Relaxed surfaces of PbO (Pbcm)

Miller indices refer to the conventional cell with roughly a = 5.9 Å, b = 5.5 Å, c = 4.8 Å. A slab's termination, or an adsorbate's site, needn't be the most stable one. Unless it was free, the lattice is the bulk crystal's, which may come from another functional.

A (100) slab (12 O and 12 Pb atoms), relaxed in r2SCAN+rVV10:
24
Lattice="4.7611 0 0 0 5.4488 0 0 0 28.8892" pbc="T T F"
Pb 1.19 2.784 7.152
Pb 3.571 5.389 7.152
O 3.571 3.205 7.718
O 1.19 4.968 7.718
O 3.571 0.483 9.302
O 1.19 2.241 9.302
Pb 1.19 0.059 9.871
Pb 3.571 2.666 9.871
Pb 1.19 2.78 13.085
Pb 3.571 5.393 13.085
O 3.571 3.211 13.647
O 1.19 4.962 13.647
O 3.571 0.486 15.242
O 1.19 2.238 15.242
Pb 1.19 0.056 15.804
Pb 3.571 2.668 15.804
Pb 1.19 2.783 19.018
Pb 3.571 5.39 19.018
O 3.571 3.207 19.587
O 1.19 4.966 19.587
O 3.571 0.481 21.171
O 1.19 2.243 21.171
Pb 1.19 0.059 21.737
Pb 3.571 2.665 21.737

A (100) slab (16 O and 16 Pb atoms), relaxed in r2SCAN+rVV10 with the first 12 atoms held:
32
Lattice="4.7611 0 0 0 5.4488 0 0 0 34.7556" pbc="T T F"
O 3.571 3.196 13.624
O 1.19 4.977 13.624
O 3.571 0.472 15.266
O 1.19 2.252 15.266
Pb 1.19 0.041 15.813
Pb 3.571 2.684 15.813
Pb 1.19 2.765 18.943
Pb 3.571 5.408 18.943
O 3.571 3.196 19.49
O 1.19 4.977 19.49
O 3.571 0.472 21.132
O 1.19 2.252 21.132
Pb 1.19 2.784 7.154
Pb 3.571 5.389 7.154
O 3.571 3.205 7.72
O 1.19 4.968 7.72
O 3.571 0.484 9.304
O 1.19 2.241 9.304
Pb 1.19 0.058 9.873
Pb 3.571 2.666 9.873
Pb 1.19 2.777 13.09
Pb 3.571 5.396 13.09
Pb 1.19 0.053 21.666
Pb 3.571 2.672 21.666
Pb 1.19 2.782 24.883
Pb 3.571 5.391 24.883
O 3.571 3.208 25.451
O 1.19 4.965 25.451
O 3.571 0.481 27.036
O 1.19 2.243 27.036
Pb 1.19 0.059 27.602
Pb 3.571 2.665 27.602
